Relaxed structures from a DFT study of interstitial C at the asymmetric 52.2° grain boundary (3 -4 0)/(2 -11 10) (Σ75) in bcc Mo

They can include metastable forms and reference structures, such as a clean host or a free molecule. Learned potentials proposed many of the starting structures, and made any amorphous part.

The boundary with its guest (C2Mo294), relaxed in r2SCAN:
296
Lattice="9.4523 0 -0.0042 -3.1508 15.7539 -0.0005 3.0161 -0.9115 31.4125" pbc="T T T"
Mo -1.575 7.877 0
Mo 1.576 7.877 0.005
Mo 4.712 7.873 -0.004
Mo 0.028 5.671 0.314
Mo 3.176 5.678 0.307
Mo 6.325 5.672 0.305
Mo 1.61 3.465 0.621
Mo 4.76 3.466 0.617
Mo 7.911 3.466 0.622
Mo 0.011 1.253 0.938
Mo 3.167 1.254 0.939
Mo 6.313 1.254 0.933
Mo -1.592 14.809 1.265
Mo 1.552 14.81 1.279
Mo 4.702 14.81 1.265
Mo -0.042 12.62 1.587
Mo 3.103 12.608 1.59
Mo 6.26 12.616 1.578
Mo -1.613 10.399 1.885
Mo 1.542 10.402 1.907
Mo 4.689 10.403 1.894
Mo 0.008 8.181 2.205
Mo 3.157 8.182 2.219
Mo 6.293 8.18 2.203
Mo 1.618 5.978 2.537
Mo 4.762 5.994 2.526
Mo 7.919 5.986 2.524
Mo 0.056 3.793 2.822
Mo 3.206 3.803 2.806
Mo 6.357 3.805 2.809
Mo 1.609 1.563 3.112
Mo 4.759 1.569 3.12
Mo 7.901 1.56 3.124
Mo -0.043 15.106 3.524
Mo 3.09 15.113 3.509
Mo 6.253 15.111 3.48
Mo -1.65 12.939 3.782
Mo 4.643 12.943 3.782
Mo 1.491 12.971 3.828
Mo 3.076 10.719 4.094
Mo 6.221 10.734 4.058
Mo -0.075 10.756 4.056
Mo 1.619 8.457 4.406
Mo 4.715 8.493 4.432
Mo 7.856 8.478 4.351
Mo 0.092 6.251 4.812
Mo 3.239 6.283 4.783
Mo 6.395 6.275 4.768
Mo 1.706 4.101 5.037
Mo 4.858 4.142 5.009
Mo 8.012 4.126 5.023
Mo 0.114 1.864 5.214
Mo 3.269 1.896 5.199
Mo 6.382 1.897 5.216
Mo -1.714 15.397 5.732
Mo 4.496 15.372 5.745
Mo 6.106 13.297 6.023
Mo 1.394 15.393 6.012
Mo 2.907 13.239 6.091
Mo 1.403 11.021 6.203
Mo 4.562 11.103 6.214
Mo 7.686 11.075 6.214
Mo -0.228 13.268 6.158
Mo -0.072 8.792 6.328
Mo 6.29 8.761 6.477
Mo 3.209 8.748 6.65
Mo 4.976 6.582 7.126
Mo 8.14 2.038 7.228
Mo 3.471 4.329 7.232
Mo 8.14 6.604 7.188
Mo 1.972 1.938 7.289
Mo 0.302 4.216 7.282
Mo 6.636 4.45 7.264
Mo 1.832 6.416 7.251
Mo 5.085 2.23 7.357
Mo 5.638 15.39 8.223
Mo 1.134 8.858 8.4
Mo 7.917 9.533 8.441
Mo 5.284 10.215 8.464
Mo 2.679 11.077 8.459
Mo 0.012 11.772 8.517
Mo 6.839 12.445 8.475
Mo 4.209 13.235 8.479
Mo 1.55 13.977 8.585
Mo -1.122 14.78 8.646
Mo 6.217 0.371 8.916
Mo 3.551 1.104 9.233
Mo 0.729 1.945 9.425
Mo 7.605 2.834 9.481
Mo 5.016 3.487 9.591
Mo 2.368 4.184 9.57
Mo 9.219 4.996 9.681
Mo 6.592 5.701 9.719
Mo 4.011 6.37 9.716
C 9.789 -0.083 9.921
Mo 1.465 7.04 10.124
Mo 8.325 7.8 10.217
Mo 5.701 8.49 10.251
Mo 3.138 9.275 10.422
Mo 0.508 10.079 10.599
Mo 7.329 10.804 10.649
Mo 4.712 11.517 10.678
Mo 2.086 12.273 10.765
Mo -0.558 13.004 10.832
Mo 6.271 13.782 10.837
Mo 3.618 14.453 10.956
Mo 1.027 15.158 11.13
Mo 8.307 0.851 11.325
Mo 1.668 0.184 11.436
Mo 5.659 1.612 11.478
Mo 3.037 2.389 11.63
Mo 9.838 3.115 11.739
Mo 7.207 3.847 11.827
Mo 4.577 4.6 11.898
Mo 1.97 5.307 12.017
Mo 8.791 6.035 12.147
Mo 6.179 6.765 12.22
Mo 3.587 7.513 12.343
Mo 0.969 8.252 12.499
Mo 7.795 8.99 12.588
Mo 5.203 9.724 12.68
Mo 2.603 10.473 12.789
Mo -0.036 11.221 12.894
Mo 6.784 11.955 12.974
Mo 4.177 12.691 13.042
Mo 1.546 13.417 13.161
Mo -1.095 14.127 13.294
Mo 5.717 14.877 13.361
Mo 6.24 -0.146 13.463
Mo 3.633 0.592 13.633
Mo 10.398 1.327 13.728
Mo 7.759 2.047 13.8
Mo 5.146 2.787 13.914
Mo 2.522 3.528 14.026
Mo 9.335 4.261 14.13
Mo 6.709 4.995 14.233
Mo 4.101 5.732 14.332
Mo 1.485 6.465 14.451
Mo 8.312 7.201 14.557
Mo 5.699 7.944 14.663
Mo 3.094 8.684 14.772
Mo 0.472 9.426 14.881
Mo 7.297 10.16 14.984
Mo 4.677 10.902 15.083
Mo 2.064 11.637 15.186
Mo -0.567 12.365 15.292
Mo 6.244 13.098 15.385
Mo 3.613 13.837 15.48
Mo 0.998 14.566 15.601
Mo 7.803 15.296 15.702
Mo 8.306 0.272 15.812
Mo 5.691 1.001 15.933
Mo 3.06 1.741 16.028
Mo 9.871 2.474 16.122
Mo 7.24 3.202 16.228
Mo 4.626 3.937 16.331
Mo 2.007 4.679 16.429
Mo 8.831 5.413 16.533
Mo 6.21 6.154 16.642
Mo 3.605 6.894 16.751
Mo 0.991 7.638 16.856
Mo 7.818 8.373 16.963
Mo 5.203 9.106 17.081
Mo 2.595 9.844 17.181
Mo -0.031 10.578 17.284
Mo 6.781 11.311 17.388
Mo 4.158 12.051 17.499
Mo 1.545 12.792 17.614
Mo -1.094 13.512 17.686
Mo 5.671 14.247 17.781
Mo 3.064 14.985 17.951
Mo 3.587 -0.039 18.053
Mo 10.399 0.711 18.119
Mo 7.758 1.422 18.253
Mo 5.127 2.148 18.372
Mo 2.52 2.884 18.44
Mo 9.339 3.617 18.52
Mo 6.701 4.366 18.625
Mo 4.101 5.114 18.734
Mo 1.508 5.849 18.826
Mo 8.334 6.587 18.915
Mo 5.717 7.326 19.071
Mo 3.124 8.074 19.194
Mo 0.513 8.804 19.266
Mo 7.334 9.531 19.397
Mo 4.726 10.239 19.515
Mo 2.096 10.992 19.587
Mo -0.534 11.723 19.675
Mo 6.266 12.449 19.784
Mo 3.645 13.227 19.935
Mo 7.636 14.655 19.978
Mo 0.997 13.988 20.089
Mo 8.277 -0.319 20.284
Mo 5.686 0.385 20.458
Mo 3.033 1.056 20.577
Mo 9.862 1.835 20.582
Mo 7.218 2.565 20.649
Mo 4.592 3.321 20.735
Mo 1.975 4.035 20.765
Mo 8.796 4.76 20.814
Mo 6.166 5.564 20.992
Mo 3.603 6.348 21.163
Mo 0.979 7.038 21.197
Mo 7.839 7.799 21.29
C -0.471 14.925 21.487
Mo 5.293 8.469 21.697
Mo 2.711 9.138 21.695
Mo 0.084 9.842 21.733
Mo 6.935 10.655 21.843
Mo 4.288 11.352 21.823
Mo 1.699 12.005 21.933
Mo 8.574 12.894 21.989
Mo 5.753 13.735 22.18
Mo 3.087 14.468 22.498
Mo 10.426 0.058 22.768
Mo 7.754 0.862 22.828
Mo 5.095 1.604 22.935
Mo 2.465 2.393 22.939
Mo 9.292 3.067 22.896
Mo 6.625 3.762 22.955
Mo 4.02 4.623 22.95
Mo 1.387 5.306 22.973
Mo 8.169 5.981 23.014
Mo 3.666 -0.551 23.19
Mo 2.667 10.389 24.15
Mo 9.002 10.622 24.132
Mo 4.218 12.609 24.056
Mo 7.332 12.901 24.125
Mo 1.163 8.235 24.226
Mo 7.472 8.422 24.163
Mo 5.833 10.51 24.182
Mo 1.164 12.8 24.186
Mo 4.328 8.256 24.288
Mo 6.095 6.091 24.764
Mo 3.013 6.077 24.936
Mo 9.375 6.047 25.086
Mo 4.742 3.736 25.2
Mo 1.618 3.764 25.2
Mo 7.9 3.818 25.211
Mo 6.396 1.6 25.322
Mo 9.532 1.571 25.255
Mo 7.909 -0.554 25.402
Mo 3.197 1.542 25.391
Mo 11.018 -0.558 25.682
Mo 4.808 -0.534 25.668
Mo 2.922 12.941 26.198
Mo 6.035 12.943 26.215
Mo 9.189 12.974 26.2
Mo 1.292 10.712 26.391
Mo 4.446 10.697 26.405
Mo 7.597 10.738 26.377
Mo 2.909 8.563 26.645
Mo 6.064 8.555 26.63
Mo 9.211 8.587 26.602
Mo 4.589 6.345 26.982
Mo 7.684 6.381 27.007
Mo 1.448 6.36 27.063
Mo 6.228 4.12 27.32
Mo 3.083 4.104 27.355
Mo 9.378 4.083 27.358
Mo 4.661 1.896 27.632
Mo 7.813 1.868 27.586
Mo 10.954 1.9 27.632
Mo 3.051 -0.272 27.933
Mo 6.214 -0.274 27.905
Mo 9.347 -0.268 27.89
Mo 1.403 13.278 28.289
Mo 4.544 13.269 28.294
Mo 7.695 13.275 28.302
Mo 2.946 11.033 28.604
Mo 6.098 11.036 28.608
Mo 9.248 11.046 28.592
Mo 4.541 8.845 28.887
Mo 1.385 8.853 28.89
Mo 7.686 8.861 28.877
Mo 3.011 6.659 29.211
Mo 6.147 6.656 29.194
Mo 9.295 6.658 29.208
Mo 4.614 4.436 29.52
Mo 7.762 4.437 29.507
Mo 10.917 4.439 29.529
Mo 3.044 2.222 29.835
Mo 6.201 2.23 29.824
Mo 9.345 2.218 29.826
Mo 4.602 0.029 30.149
Mo 7.751 0.029 30.134
Mo 10.896 0.03 30.149
Mo 2.991 13.585 30.481
Mo 6.137 13.585 30.475
Mo 9.293 13.585 30.476
Mo 1.393 11.373 30.792
Mo 4.544 11.372 30.797
Mo 7.694 11.373 30.793
Mo 2.979 9.166 31.109
Mo 6.128 9.161 31.107
Mo 9.276 9.168 31.099
